Relaxed point defects in SrZnAs2 (P21/m)

Each is one defect in a periodic cell, named by the atoms that it adds and removes. Nearby atoms may have rearranged, and its site needn't be the most stable one. Unless it was free, the lattice is the bulk crystal's, which may come from another functional.

One Sr vacancy (As32Sr15Zn16, charge -2), relaxed in r2SCAN+rVV10:
63
Lattice="-11.6216 0 0.0077 -5.5179 0 10.9164 -5.8108 11.5868 0.0038" pbc="T T T"
As -7.028 3.113 0.039
As -7.022 5.597 0.039
As -12.852 8.917 0.046
As -12.849 11.41 0.047
As -7.035 11.375 0.037
As -12.813 3.124 0.064
As -12.806 5.585 0.056
As -7.045 8.883 0.051
Sr -8.674 1.549 2.328
Sr -2.683 1.543 2.329
Sr -14.305 7.156 2.34
Sr -8.674 7.153 2.332
Sr -17.272 10.133 2.546
Sr -11.465 10.16 2.546
Sr -5.661 4.352 2.552
As -11.469 1.453 3.922
As -5.66 1.457 3.938
As -14.384 4.351 3.925
As -8.563 4.351 3.919
As -11.47 7.249 3.924
As -5.662 7.243 3.932
As -14.375 10.145 3.906
As -8.565 10.146 3.899
Zn -12.914 2.918 5.402
Zn -10.03 2.917 5.415
Zn -12.905 5.773 5.409
Zn -10.04 5.769 5.403
Zn -12.915 8.685 5.448
Zn -7.147 8.683 5.446
Zn -12.906 0.005 5.455
Zn -7.136 0.007 5.461
Zn -4.19 0.004 5.456
Zn -15.814 2.924 5.482
Zn -7.129 2.924 5.46
Zn -15.832 5.764 5.468
Zn -7.122 5.765 5.47
Zn -15.808 8.681 5.469
Zn -10.031 8.69 5.456
Zn -15.851 11.583 5.452
As -14.367 1.441 7.006
As -8.586 1.443 6.999
As -17.281 4.338 7.042
As -11.474 4.339 6.993
As -14.374 7.233 6.999
As -8.583 7.233 6.998
As -17.29 10.111 7.009
As -11.481 10.148 7.009
Sr -11.472 1.449 8.364
Sr -5.679 1.457 8.366
Sr -17.301 7.219 8.379
Sr -11.474 7.223 8.368
Sr -14.369 4.341 8.574
Sr -8.516 4.337 8.599
Sr -20.181 10.128 8.573
Sr -14.369 10.131 8.57
As -15.928 0.191 10.857
As -10.109 0.206 10.884
As -15.91 2.679 10.857
As -10.091 2.691 10.877
As -15.915 5.99 10.868
As -10.097 5.973 10.886
As -15.917 8.478 10.861
As -10.1 8.458 10.882

One As vacancy (As31Sr16Zn16, charge +1), loosely relaxed in r2SCAN+rVV10:
63
Lattice="-11.6216 0 0.0077 -5.5179 0 10.9164 -5.8108 11.5868 0.0038" pbc="T T T"
As -12.943 8.959 0.022
As -12.916 11.43 0.025
As -12.836 3.077 0.064
As -6.986 3.104 0.06
As -12.841 5.594 0.06
As -6.992 5.611 0.066
As -7.011 8.906 0.106
As -7.026 11.386 0.071
Sr -8.585 7.26 2.335
Sr -8.544 1.485 2.364
Sr -2.741 1.484 2.36
Sr -14.393 7.248 2.367
Sr -5.614 4.331 2.529
Sr -11.507 10.164 2.524
Sr -11.447 4.362 2.559
Sr -17.255 10.143 2.589
As -5.655 1.443 3.941
As -11.458 1.452 3.931
As -8.558 4.343 3.909
As -14.362 4.356 3.925
As -5.656 7.238 3.926
As -11.474 7.253 3.922
As -14.37 10.14 3.921
As -8.574 10.153 3.903
Zn -10.011 5.786 5.449
Zn -7.137 8.681 5.445
Zn -12.936 0.011 5.461
Zn -15.815 2.906 5.475
Zn -12.938 2.894 5.467
Zn -10.003 2.892 5.47
Zn -7.133 2.896 5.466
Zn -15.829 5.789 5.476
Zn -12.931 5.804 5.468
Zn -7.128 5.79 5.454
Zn -15.819 8.682 5.47
Zn -12.945 8.682 5.462
Zn -10.017 8.692 5.451
Zn -15.82 11.582 5.471
Zn -12.939 11.583 5.475
Zn -10.017 11.579 5.461
As -14.389 1.449 7.011
As -8.584 1.422 7.027
As -17.298 4.345 7.002
As -11.479 4.337 6.99
As -14.388 7.237 7.026
As -8.586 7.23 6.993
As -17.286 10.134 6.992
As -11.49 10.123 7.001
Sr -5.676 1.44 8.335
Sr -11.517 1.44 8.396
Sr -17.332 7.245 8.379
Sr -11.473 7.216 8.362
Sr -20.181 10.127 8.525
Sr -8.583 4.285 8.605
Sr -14.357 4.366 8.611
Sr -14.359 10.103 8.586
As -15.856 0.203 10.788
As -15.905 2.692 10.849
As -10.101 8.489 10.841
As -10.128 2.455 10.908
As -10.077 5.978 10.878
As -15.941 6.082 10.894
As -15.987 8.588 10.865

One As vacancy (As31Sr16Zn16, charge -1), loosely relaxed in r2SCAN+rVV10:
63
Lattice="-11.6216 0 0.0077 -5.5179 0 10.9164 -5.8108 11.5868 0.0038" pbc="T T T"
As -4.462 2.787 0.014
As -12.789 3.093 0.036
As -12.812 5.609 0.046
As -12.958 8.898 0.027
As -7.07 8.908 0.029
As -6.893 3.104 0.088
As -6.994 5.62 0.068
Sr -8.553 1.438 2.284
Sr -2.773 1.516 2.301
Sr -14.422 7.242 2.305
Sr -8.582 7.277 2.307
Sr -11.438 4.359 2.523
Sr -17.311 10.159 2.505
Sr -11.528 10.173 2.466
Sr -5.61 4.354 2.552
As -5.651 1.442 3.934
As -11.468 1.458 3.92
As -8.562 4.343 3.914
As -14.346 4.358 3.934
As -11.476 7.251 3.917
As -5.663 7.252 3.934
As -14.389 10.137 3.904
As -8.582 10.165 3.906
Zn -12.954 8.677 5.445
Zn -10.018 8.692 5.445
Zn -7.14 8.697 5.447
Zn -12.926 0.017 5.474
Zn -4.203 0 5.466
Zn -15.788 2.888 5.486
Zn -12.921 2.884 5.484
Zn -10.005 2.881 5.475
Zn -7.129 2.887 5.458
Zn -15.817 5.789 5.473
Zn -12.911 5.79 5.485
Zn -10.016 5.781 5.458
Zn -7.126 5.792 5.456
Zn -15.819 8.688 5.473
Zn -15.834 11.584 5.455
Zn -12.942 11.574 5.46
As -14.363 1.438 7.039
As -8.578 1.415 7.019
As -17.28 4.331 6.993
As -11.463 4.317 7.015
As -14.377 7.22 7.025
As -8.582 7.235 6.996
As -17.282 10.134 6.998
As -11.491 10.115 6.986
Sr -5.679 1.419 8.391
Sr -17.32 7.24 8.383
Sr -11.462 7.215 8.419
Sr -11.419 1.409 8.57
Sr -8.542 4.329 8.603
Sr -20.213 10.139 8.59
Sr -14.35 10.075 8.56
Sr -14.326 4.327 8.659
As -15.965 0.14 10.894
As -15.876 2.658 10.867
As -10.066 5.905 10.894
As -15.906 6.072 10.877
As -10.154 8.514 10.868
As -16.003 8.586 10.855
As -18.494 11.35 10.902
As -12.767 11.42 10.918

One interstitial Sr atom (As32Sr17Zn16, charge +2), loosely relaxed in r2SCAN+rVV10:
65
Lattice="-11.6216 0 0.0077 -5.5179 0 10.9164 -5.8108 11.5868 0.0038" pbc="T T T"
As -7.187 2.962 0.019
As -12.92 3.096 0.032
As -12.948 11.372 0.015
As -7.194 11.491 0.011
As -9.854 5.973 0.101
As -9.861 8.557 0.085
Sr -5.737 7.24 1.243
Sr -8.65 1.411 2.349
Sr -2.839 1.487 2.335
Sr -11.44 4.345 2.496
Sr -11.45 10.153 2.51
Sr -5.686 4.15 2.556
Sr -14.119 7.254 2.564
Sr -17.323 10.341 2.59
Sr -8.742 7.266 2.698
As -5.684 1.413 3.926
As -11.493 1.5 3.927
As -8.568 4.338 3.928
As -14.369 4.357 3.911
As -14.369 10.137 3.919
As -8.571 10.166 3.946
As -11.447 7.248 4.038
As -17.277 7.253 4.118
Zn -12.93 0.036 5.449
Zn -10.031 0.017 5.427
Zn -7.135 2.87 5.434
Zn -4.21 2.882 5.431
Zn -12.947 2.926 5.452
Zn -10.025 2.915 5.46
Zn -15.77 5.752 5.51
Zn -12.914 5.768 5.531
Zn -9.999 5.765 5.542
Zn -7.148 5.755 5.536
Zn -18.778 8.724 5.544
Zn -15.756 8.724 5.525
Zn -12.92 8.708 5.527
Zn -12.941 11.561 5.459
Zn -10.036 11.575 5.461
Zn -9.993 8.708 5.558
As -14.395 1.449 6.971
As -8.589 1.435 6.964
As -17.278 4.321 6.99
As -11.472 4.338 7.041
As -17.274 10.148 6.989
As -11.475 10.131 7.04
As -14.343 7.231 7.052
As -8.548 7.231 7.072
Sr -11.51 1.444 8.339
Sr -5.699 1.427 8.343
Sr -14.427 4.239 8.444
Sr -8.503 4.233 8.441
Sr -20.128 10.231 8.424
Sr -14.408 10.217 8.436
Sr -17.168 7.241 8.497
Sr -11.414 7.231 8.503
As -10.204 0.178 10.848
As -15.992 2.674 10.847
As -10.219 2.723 10.841
As -12.978 5.414 10.842
As -16.028 0.116 10.857
As -18.405 5.587 10.863
As -9.181 5.92 10.889
As -20.827 8.584 10.874
As -18.413 8.899 10.877
As -12.97 9.062 10.873

One interstitial Zn atom (As32Sr16Zn17, charge +2), loosely relaxed in r2SCAN+rVV10:
65
Lattice="-11.6216 0 0.0077 -5.5179 0 10.9164 -5.8108 11.5868 0.0038" pbc="T T T"
As -4.314 0.226 0.042
As -4.419 2.735 0.01
As -10.231 5.959 0.033
As -10.129 8.436 0.03
As -7.668 8.817 0.049
As -10.108 0.194 0.112
As -12.727 3.076 0.117
As -6.896 3.091 0.122
As -12.708 5.625 0.114
As -6.914 5.645 0.112
As -4.313 8.474 0.098
As -7.662 11.405 0.059
Sr -11.544 10.136 2.359
Sr -8.521 1.533 2.499
Sr -2.764 1.529 2.512
Sr -14.342 7.172 2.516
Sr -8.59 7.167 2.534
Sr -17.388 10.142 2.477
Sr -11.415 4.352 2.614
Sr -5.603 4.358 2.605
As -11.455 1.451 3.937
As -5.647 7.248 3.931
As -14.356 10.146 3.95
As -5.655 1.43 3.992
As -8.537 4.347 3.975
As -14.342 4.351 3.981
As -11.469 7.275 4.006
As -8.617 10.144 3.973
Zn -7.116 8.666 5.448
Zn -12.92 0.026 5.459
Zn -10.016 0.016 5.453
Zn -7.15 0.035 5.506
Zn -4.196 0.034 5.503
Zn -15.798 2.916 5.527
Zn -12.905 2.885 5.504
Zn -9.99 2.888 5.512
Zn -7.105 2.913 5.517
Zn -15.81 5.798 5.503
Zn -12.907 5.773 5.532
Zn -10.002 5.763 5.52
Zn -7.086 5.797 5.5
Zn -15.822 8.674 5.458
Zn -12.976 8.661 5.503
Zn -9.996 8.661 5.512
As -14.367 1.461 7.05
As -11.447 4.309 7.046
As -17.253 4.365 7.042
As -14.388 7.219 7.05
As -8.555 7.21 7.036
As -17.277 10.13 6.969
As -8.575 1.457 7.053
As -11.493 10.135 7.083
Sr -20.072 10.116 8.257
Sr -5.674 1.538 8.412
Sr -11.475 7.148 8.415
Sr -14.503 10.131 8.395
Sr -11.476 1.41 8.491
Sr -17.285 7.252 8.482
Sr -14.282 4.335 8.623
Sr -8.478 4.352 8.616
Zn -11.284 10.157 9.646
As -18.992 11.389 10.843
As -15.774 2.668 10.887
As -9.968 6.018 10.892
As -19.001 8.852 10.86

One interstitial Zn atom (As32Sr16Zn17, charge -2), relaxed in r2SCAN+rVV10:
65
Lattice="-11.6216 0 0.0077 -5.5179 0 10.9164 -5.8108 11.5868 0.0038" pbc="T T T"
As -4.33 0.101 0.044
As -4.583 2.668 0.048
As -10.357 5.944 0.047
As -4.543 6.04 0.017
As -10.107 8.579 0.022
As -13.097 8.663 0.036
As -13.118 11.558 0.015
As -12.856 2.685 0.05
As -7.032 2.886 0.088
As -7.058 5.877 0.052
As -12.806 5.968 0.084
Sr -17.405 10.137 2.264
Sr -11.541 4.335 2.445
Sr -11.541 10.138 2.369
Sr -8.582 1.479 2.451
Sr -2.864 1.491 2.498
Sr -5.709 4.365 2.472
Sr -14.402 7.228 2.488
Sr -8.671 7.2 2.475
As -11.485 1.445 3.915
As -8.587 4.349 3.945
As -5.683 7.261 3.925
As -14.381 10.147 3.943
As -5.686 1.444 4.007
As -14.391 4.354 3.953
As -11.488 7.265 4.009
As -8.611 10.139 3.96
Zn -10.023 0.017 5.441
Zn -4.203 0.005 5.512
Zn -15.816 2.917 5.526
Zn -12.919 2.896 5.476
Zn -10.015 2.883 5.492
Zn -7.139 2.928 5.515
Zn -15.832 5.804 5.488
Zn -12.917 5.76 5.522
Zn -10.011 5.765 5.514
Zn -7.109 5.786 5.491
Zn -15.822 8.679 5.46
Zn -12.953 8.698 5.511
Zn -9.997 8.673 5.538
Zn -7.121 8.687 5.459
Zn -18.723 11.585 5.461
Zn -12.946 11.582 5.528
As -14.341 1.453 7.028
As -8.57 1.456 7.042
As -11.449 4.307 7.043
As -17.264 4.363 7.047
As -14.368 7.217 7.034
As -8.531 7.208 7.043
As -17.255 10.133 6.982
As -11.457 10.128 7.116
Sr -5.591 1.478 8.406
Sr -11.419 7.191 8.429
Sr -11.431 1.406 8.502
Sr -17.2 7.274 8.489
Sr -19.999 10.124 8.495
Sr -14.44 10.138 8.515
Sr -14.289 4.345 8.746
Sr -8.447 4.341 8.833
Zn -11.38 10.148 9.944
As -15.412 0.16 10.901
As -7.221 0.209 10.912
As -15.857 2.704 10.919
As -21.255 8.513 10.913
As -13.059 8.501 10.891

One interstitial Zn atom (As32Sr16Zn17, charge +1, atomic moments summing to 0.5 μB), relaxed in r2SCAN+rVV10:
65
Lattice="-11.6216 0 0.0077 -5.5179 0 10.9164 -5.8108 11.5868 0.0038" pbc="T T T"
As -4.41 0.189 0.044
As -4.482 2.694 0.013
As -10.271 5.996 0.032
As -10.228 8.486 0.032
As -7.65 8.861 0.015
As -7.645 11.388 0.018
As -10.05 0.167 0.075
As -12.752 3.064 0.12
As -6.948 3.112 0.118
As -12.738 5.609 0.109
As -6.935 5.655 0.112
As -15.865 8.494 0.067
Sr -17.371 10.14 2.402
Sr -11.533 10.143 2.414
Sr -8.527 1.513 2.474
Sr -2.783 1.513 2.472
Sr -14.343 7.19 2.49
Sr -8.598 7.192 2.488
Sr -11.421 4.351 2.596
Sr -5.606 4.358 2.591
As -11.46 1.449 3.927
As -5.652 7.251 3.927
As -5.656 1.433 4.001
As -14.346 4.349 3.974
As -8.542 4.351 3.967
As -11.465 7.272 4.014
As -14.356 10.144 3.955
As -8.607 10.145 3.968
Zn -10.021 0.014 5.445
Zn -7.119 8.672 5.445
Zn -12.921 0.022 5.456
Zn -7.145 0.025 5.518
Zn -4.193 0.024 5.513
Zn -15.801 2.914 5.528
Zn -12.91 2.882 5.498
Zn -9.994 2.887 5.503
Zn -7.111 2.912 5.516
Zn -15.814 5.797 5.499
Zn -12.911 5.773 5.531
Zn -10.001 5.765 5.521
Zn -7.092 5.798 5.498
Zn -15.824 8.675 5.455
Zn -12.968 8.668 5.514
Zn -9.99 8.669 5.525
As -8.581 1.455 7.048
As -11.453 4.311 7.044
As -17.261 4.36 7.044
As -14.389 7.219 7.048
As -8.552 7.211 7.043
As -17.279 10.131 6.966
As -14.366 1.46 7.051
As -11.48 10.131 7.098
Sr -20.055 10.121 8.332
Sr -5.675 1.51 8.433
Sr -11.472 7.161 8.436
Sr -14.513 10.129 8.422
Sr -11.478 1.414 8.488
Sr -17.279 7.251 8.481
Sr -14.307 4.345 8.644
Sr -8.496 4.334 8.643
Zn -11.264 10.138 9.704
As -15.795 2.655 10.893
As -9.972 6.024 10.905
As -18.822 8.861 10.892
As -18.822 11.391 10.876

One interstitial Zn atom (As32Sr16Zn17, charge -1, atomic moments summing to 0.5 μB), relaxed in r2SCAN+rVV10:
65
Lattice="-11.6216 0 0.0077 -5.5179 0 10.9164 -5.8108 11.5868 0.0038" pbc="T T T"
As -7.336 0.086 0.006
As -4.276 0.127 0.021
As -9.905 0.196 0.021
As -10.378 2.71 0.017
As -4.57 2.652 0.026
As -10.346 6.031 0.037
As -4.535 5.992 0.021
As -15.731 8.467 0.013
As -13.138 8.587 0.02
As -10.124 8.565 0.011
As -12.859 2.738 0.057
As -7.052 2.692 0.069
As -7.023 5.92 0.058
As -12.837 6.021 0.067
Sr -17.392 10.133 2.29
Sr -11.556 10.143 2.334
Sr -8.608 1.483 2.518
Sr -2.857 1.493 2.516
Sr -5.725 4.335 2.457
Sr -11.538 4.365 2.452
Sr -14.417 7.218 2.525
Sr -8.671 7.208 2.512
As -11.495 1.452 3.924
As -8.59 4.352 3.944
As -5.685 7.253 3.923
As -5.683 1.435 4.006
As -14.393 4.351 3.95
As -11.492 7.278 4.016
As -14.375 10.143 3.95
As -8.616 10.144 3.96
Zn -10.022 0.015 5.439
Zn -12.92 0.002 5.461
Zn -4.198 0.01 5.522
Zn -15.815 2.915 5.526
Zn -12.93 2.903 5.486
Zn -10.016 2.89 5.493
Zn -7.13 2.932 5.508
Zn -15.829 5.798 5.487
Zn -12.92 5.758 5.522
Zn -10.013 5.769 5.511
Zn -7.108 5.783 5.489
Zn -15.822 8.67 5.459
Zn -12.952 8.698 5.528
Zn -9.996 8.68 5.544
Zn -7.121 8.689 5.452
Zn -12.937 11.578 5.53
As -14.345 1.455 7.04
As -8.558 1.456 7.031
As -11.449 4.309 7.044
As -17.259 4.363 7.044
As -14.363 7.211 7.039
As -8.529 7.21 7.039
As -17.253 10.13 6.978
As -11.448 10.131 7.135
Sr -11.405 1.401 8.442
Sr -5.597 1.494 8.403
Sr -11.399 7.174 8.413
Sr -17.204 7.271 8.443
Sr -19.99 10.125 8.498
Sr -14.425 10.132 8.492
Sr -14.276 4.344 8.777
Sr -8.459 4.343 8.788
Zn -11.356 10.126 9.934
As -7.223 0.225 10.908
As -13.053 8.469 10.905

One interstitial As atom (As33Sr16Zn16, charge +1), relaxed in r2SCAN+rVV10:
65
Lattice="-11.6216 0 0.0077 -5.5179 0 10.9164 -5.8108 11.5868 0.0038" pbc="T T T"
As -7.124 3.083 0.05
As -7.147 5.588 0.025
As -7.139 8.872 0.046
As -7.14 11.371 0.044
As -12.979 3.168 0.103
As -4.185 5.984 0.117
As -15.814 8.532 0.111
As -12.989 11.337 0.099
As -11.861 7.212 0.857
Sr -2.822 1.437 2.344
Sr -8.644 1.469 2.348
Sr -11.453 4.427 2.528
Sr -5.653 4.357 2.513
Sr -17.282 10.138 2.538
Sr -11.457 10.064 2.525
Sr -8.477 7.246 2.592
Sr -14.417 7.259 2.637
As -5.679 1.441 3.886
As -11.493 1.468 3.892
As -14.365 4.361 3.93
As -8.567 4.357 3.947
As -14.366 10.138 3.941
As -17.267 7.245 4
As -8.573 10.14 3.951
As -11.434 7.257 4.154
Zn -12.934 0.01 5.439
Zn -7.118 0.007 5.435
Zn -4.249 0.003 5.434
Zn -12.947 2.891 5.431
Zn -10.047 2.895 5.437
Zn -7.127 2.887 5.429
Zn -4.227 2.899 5.429
Zn -15.859 11.584 5.433
Zn -15.81 5.786 5.52
Zn -7.104 5.796 5.524
Zn -18.739 8.682 5.523
Zn -15.8 8.689 5.527
Zn -12.937 5.785 5.566
Zn -9.985 5.784 5.577
Zn -12.94 8.705 5.574
Zn -9.976 8.708 5.59
As -14.413 1.449 6.964
As -8.6 1.43 6.959
As -17.289 4.33 7.015
As -11.498 4.297 7.031
As -17.29 10.137 7.011
As -11.496 10.178 7.044
As -14.375 7.234 7.088
As -8.518 7.235 7.092
Sr -11.537 1.399 8.381
Sr -5.735 1.476 8.385
Sr -8.658 4.232 8.386
Sr -20.266 10.238 8.397
Sr -14.339 4.256 8.487
Sr -17.192 7.241 8.532
Sr -11.411 7.234 8.513
Sr -14.34 10.203 8.484
As -18.871 5.613 10.604
As -18.858 8.907 10.658
As -10.185 2.645 10.85
As -10.215 0.101 10.872
As -16.016 0.225 10.875
As -16.02 2.776 10.872
As -15.165 6.001 10.902
As -15.18 8.48 10.904

One interstitial As atom (As33Sr16Zn16, charge +3), loosely relaxed in r2SCAN+rVV10:
65
Lattice="-11.6216 0 0.0077 -5.5179 0 10.9164 -5.8108 11.5868 0.0038" pbc="T T T"
As -12.76 3.101 0.044
As -12.796 8.951 0.008
As -6.979 11.449 0.018
As -12.812 11.412 0.053
As -5.255 7.129 2.17
Sr -2.753 1.474 2.327
Sr -14.003 7.21 2.335
Sr -8.5 7.266 2.328
Sr -8.575 1.433 2.393
Sr -5.686 4.251 2.542
Sr -11.395 4.32 2.578
Sr -17.294 10.17 2.583
Sr -11.412 10.163 2.569
As -5.656 1.443 3.898
As -11.458 1.454 3.91
As -14.379 4.369 3.891
As -8.542 4.372 3.915
As -14.379 10.107 3.904
As -8.561 10.159 3.919
As -11.371 7.248 3.973
As -17.407 7.349 4.519
Zn -12.919 0.034 5.448
Zn -10.018 0.007 5.446
Zn -4.212 0.003 5.427
Zn -12.955 2.902 5.427
Zn -10.002 2.901 5.439
Zn -7.122 2.868 5.422
Zn -4.2 2.878 5.423
Zn -12.913 5.794 5.436
Zn -12.929 8.688 5.447
Zn -12.947 11.579 5.43
Zn -9.991 5.787 5.501
Zn -9.988 8.7 5.505
Zn -15.75 5.738 5.553
Zn -7.268 5.726 5.636
Zn -15.734 8.797 5.625
Zn -7.313 8.835 5.694
As -14.388 1.44 6.978
As -8.567 1.441 6.976
As -17.286 4.299 7.003
As -11.483 4.33 6.966
As -14.354 7.227 7.04
As -11.479 10.148 6.973
As -17.287 10.21 7.071
As -8.64 7.232 7.17
Sr -11.587 7.248 8.21
Sr -5.647 1.425 8.311
Sr -11.485 1.462 8.298
Sr -17.286 7.249 8.31
Sr -14.4 4.306 8.46
Sr -8.502 4.258 8.534
Sr -20.155 10.194 8.578
Sr -14.386 10.18 8.553
As -10.162 5.946 10.631
As -10.117 0.206 10.849
As -10.133 2.661 10.82
As -12.561 5.49 10.799
As -10.185 8.374 10.792
As -15.896 0.196 10.869
As -15.863 2.664 10.858
As -12.554 3.06 10.886
As -18.265 5.549 10.916
As -15.865 5.979 10.856
As -15.902 8.446 10.855
As -12.576 9.005 10.872

One interstitial As atom (As33Sr16Zn16, charge -1), loosely relaxed in r2SCAN+rVV10:
65
Lattice="-11.6216 0 0.0077 -5.5179 0 10.9164 -5.8108 11.5868 0.0038" pbc="T T T"
As -4.262 0.173 0.01
As -12.855 5.651 0.048
As -7.142 8.846 0.038
As -12.75 8.962 0.012
As -7.305 11.395 0.021
As -7.056 2.86 0.066
As -12.879 3.136 0.053
As -7.058 5.46 0.054
As -14.861 10.564 0.816
Sr -14.431 7.288 2.27
Sr -8.56 1.496 2.398
Sr -2.758 1.493 2.399
Sr -8.576 7.216 2.352
Sr -5.656 4.312 2.531
Sr -11.48 4.363 2.537
Sr -17.352 10.147 2.518
Sr -11.415 10.172 2.512
As -11.469 1.439 3.927
As -14.371 4.379 3.901
As -8.57 4.363 3.913
As -11.48 7.261 3.946
As -5.653 7.256 3.936
As -8.564 10.142 3.94
As -5.652 1.441 3.968
As -14.348 10.097 4.089
Zn -10.011 2.899 5.447
Zn -7.14 2.911 5.448
Zn -15.792 2.914 5.473
Zn -12.95 2.897 5.45
Zn -15.811 5.799 5.46
Zn -12.938 5.797 5.47
Zn -10.018 5.8 5.461
Zn -7.121 5.811 5.46
Zn -18.746 8.691 5.485
Zn -10.002 8.687 5.487
Zn -18.735 11.582 5.493
Zn -15.842 11.57 5.493
Zn -12.905 11.562 5.533
Zn -10.002 11.568 5.5
Zn -15.813 8.656 5.555
Zn -12.922 8.651 5.563
As -14.37 1.446 7.027
As -8.585 1.466 7.004
As -11.48 4.322 6.979
As -17.285 4.357 6.98
As -8.567 7.224 7.024
As -17.298 10.128 7.04
As -14.385 7.158 7.079
As -11.428 10.11 7.053
Sr -5.737 1.523 8.289
Sr -11.413 1.439 8.405
Sr -17.282 7.234 8.42
Sr -11.496 7.19 8.413
Sr -14.353 10.102 8.502
Sr -8.557 4.342 8.594
Sr -20.167 10.122 8.632
Sr -14.358 4.278 8.653
As -16.147 0.218 10.555
As -15.927 2.676 10.901
As -10.045 2.696 10.903
As -10.183 5.777 10.856
As -15.909 6.001 10.904
As -10.17 8.369 10.891
As -15.789 8.496 10.894
As -18.173 11.518 10.912

One interstitial As atom (As33Sr16Zn16, charge -3), loosely relaxed in r2SCAN+rVV10:
65
Lattice="-11.6216 0 0.0077 -5.5179 0 10.9164 -5.8108 11.5868 0.0038" pbc="T T T"
As -10.247 0.345 0.04
As -4.433 2.608 0.046
As -10.262 2.805 0.049
As -12.769 6.02 0.013
As -7.102 6.011 0.032
As -7.107 8.637 0.039
As -7.242 0.246 0.053
As -4.364 0.172 0.054
As -1.452 0.269 0.059
As -7.307 2.704 0.06
As -1.412 2.763 0.051
As -4.706 5.528 0.16
As -4.692 9.087 0.187
Sr -14.559 7.29 2.322
Sr -11.584 4.365 2.385
Sr -11.575 10.219 2.358
Sr -8.722 1.477 2.484
Sr -2.894 1.52 2.484
Sr -5.869 4.216 2.499
Sr -8.671 7.297 2.475
Sr -17.488 10.357 2.548
As -5.707 7.298 3.833
As -14.444 4.393 3.922
As -8.666 4.351 3.902
As -11.57 7.303 3.908
As -14.442 10.191 3.932
As -8.668 10.229 3.93
As -11.553 1.539 4.022
As -5.737 1.457 4.005
Zn -10.084 5.827 5.416
Zn -7.136 5.816 5.359
Zn -15.877 5.857 5.411
Zn -15.861 8.708 5.434
Zn -10.067 8.734 5.449
Zn -7.151 8.738 5.376
Zn -12.986 0.036 5.534
Zn -10.05 0.05 5.504
Zn -7.16 0 5.528
Zn -4.244 0.049 5.531
Zn -15.849 2.926 5.507
Zn -10.045 2.941 5.543
Zn -7.192 2.945 5.499
Zn -12.995 2.981 5.53
Zn -12.968 5.819 5.462
Zn -12.976 8.753 5.464
As -8.547 7.252 6.85
As -17.301 4.392 6.983
As -11.479 4.399 7.045
As -14.386 7.269 6.99
As -17.296 10.149 6.999
As -14.386 1.488 7.073
As -8.574 1.476 7.055
As -11.475 10.159 7.055
Sr -17.203 7.26 8.346
Sr -11.469 7.283 8.408
Sr -11.415 1.457 8.505
Sr -5.609 1.501 8.492
Sr -8.512 4.32 8.728
Sr -14.291 4.362 8.715
Sr -20.117 10.233 8.722
Sr -14.299 10.203 8.701
As -8.996 7.314 10.12
As -15.724 6.04 10.913
As -18.295 8.512 10.919
As -15.726 8.499 10.898

One interstitial As atom (As33Sr16Zn16, charge +2, atomic moments summing to 0.5 μB), loosely relaxed in r2SCAN+rVV10:
65
Lattice="-11.6216 0 0.0077 -5.5179 0 10.9164 -5.8108 11.5868 0.0038" pbc="T T T"
As -12.784 3.096 0.048
As -12.785 5.565 0.013
As -12.823 11.41 0.045
As -6.964 11.415 0.015
As -5.511 7.227 2.2
Sr -2.756 1.459 2.325
Sr -14.171 7.218 2.299
Sr -8.621 7.273 2.314
Sr -8.563 1.448 2.382
Sr -5.657 4.29 2.536
Sr -11.446 10.145 2.543
Sr -11.426 4.345 2.555
Sr -17.256 10.199 2.577
As -5.651 1.446 3.888
As -11.46 1.468 3.91
As -14.391 4.376 3.895
As -8.536 4.372 3.906
As -11.43 7.251 3.944
As -14.375 10.118 3.905
As -8.552 10.148 3.905
As -17.37 7.286 4.543
Zn -12.913 0.033 5.445
Zn -10.012 0.019 5.448
Zn -12.949 2.911 5.423
Zn -9.995 2.906 5.437
Zn -7.109 2.869 5.427
Zn -4.205 2.874 5.429
Zn -12.925 5.801 5.438
Zn -12.934 8.683 5.449
Zn -12.921 11.579 5.429
Zn -10.02 11.584 5.424
Zn -10 5.796 5.475
Zn -9.993 8.688 5.479
Zn -15.743 5.693 5.6
Zn -7.249 5.683 5.648
Zn -15.72 8.802 5.621
Zn -18.906 8.835 5.671
As -14.381 1.441 6.971
As -8.557 1.435 6.976
As -17.278 4.262 7.045
As -11.477 4.33 6.958
As -11.473 10.136 6.968
As -14.347 7.231 7.06
As -8.627 7.224 7.129
As -17.275 10.209 7.063
Sr -5.646 1.409 8.33
Sr -11.469 1.463 8.321
Sr -17.29 7.239 8.336
Sr -11.531 7.231 8.25
Sr -14.387 4.308 8.499
Sr -8.506 4.262 8.546
Sr -20.14 10.197 8.54
Sr -14.377 10.167 8.567
As -10.104 5.932 10.682
As -10.054 8.443 10.704
As -10.11 2.664 10.848
As -12.529 5.514 10.82
As -15.877 5.962 10.843
As -15.88 0.191 10.871
As -10.11 0.198 10.86
As -15.872 2.66 10.869
As -12.539 3.082 10.908
As -15.899 8.449 10.853
As -18.335 8.935 10.906
As -12.481 8.988 10.869
